Relaxed point defects in Na4MgSi2Se6 (C2)

Each is one defect in a periodic cell, named by the atoms that it adds and removes. Nearby atoms may have rearranged, and its site needn't be the most stable one. Unless it was free, the lattice is the bulk crystal's, which may come from another functional.

One Se vacancy (Mg5Na20Se29Si10), relaxed in r2SCANh:
64
Lattice="-9.6754 0 6.7414 0 -11.8386 0 9.4342 5.9193 6.7534" pbc="T T T"
Na 0.046 -4.286 0.043
Na 0.028 -0.018 0.039
Na 0.026 -8.089 0.064
Se 1.199 -2.328 1.818
Se -2.349 -0.099 1.761
Se 1.532 -6.053 1.865
Se -2.361 -4.048 1.92
Se 1.434 -9.95 1.957
Si -2.135 -10.031 3.015
Mg -1.055 -1.951 3.181
Na -0.986 -6.323 3.337
Si 1.402 -4.152 3.316
Mg -4.84 -7.974 3.392
Mg 2.778 -7.92 3.368
Na -4.831 -0.399 3.4
Na 2.784 -0.398 3.384
Si -3.701 -4.136 3.741
Si 0.069 -10.058 3.755
Si 3.709 -4.108 3.759
Se -3.492 -9.949 4.826
Se 4.151 1.914 4.829
Se 0.23 -0.187 4.948
Se -7.089 -8.234 5.024
Se -3.534 -6.067 4.953
Se 4.047 -6.061 4.951
Se -3.126 -2.336 4.987
Se 0.503 -8.241 5.054
Se 4.29 -2.302 5.054
Na 5.584 -4.248 6.715
Na 5.588 0.002 6.723
Na 5.601 3.709 6.729
Na -5.869 -10.199 6.769
Na -2.05 -8.146 6.772
Na 1.86 -6.027 6.837
Na -5.875 -5.886 6.798
Na -5.936 -2.205 6.834
Na 1.82 -2.146 6.813
Na -2.043 0.025 6.782
Na 1.792 1.633 6.762
Na -2.189 -4.29 6.881
Se -4.608 -8.228 8.483
Se -0.781 -2.32 8.456
Se 6.834 -2.3 8.497
Se 3.057 3.6 8.5
Se -0.51 -6.057 8.557
Se -4.338 -0.146 8.58
Se 3.331 -0.143 8.599
Se -4.513 -3.988 8.727
Se 3.213 -4.024 8.673
Se -0.585 1.902 8.696
Si -0.329 -4.114 9.764
Si -4.156 1.802 9.77
Si 3.517 1.798 9.793
Na 0.767 -0.388 10.145
Mg 0.762 3.862 10.141
Na -3.09 -6.276 10.151
Mg -3.116 -2.068 10.153
Si 1.871 -4.122 10.494
Si -1.954 1.791 10.505
Se -1.683 -3.999 11.573
Se 2.154 1.913 11.593
Se -1.774 -0.16 11.685
Se 2.052 5.767 11.683
Se -1.482 3.606 11.78
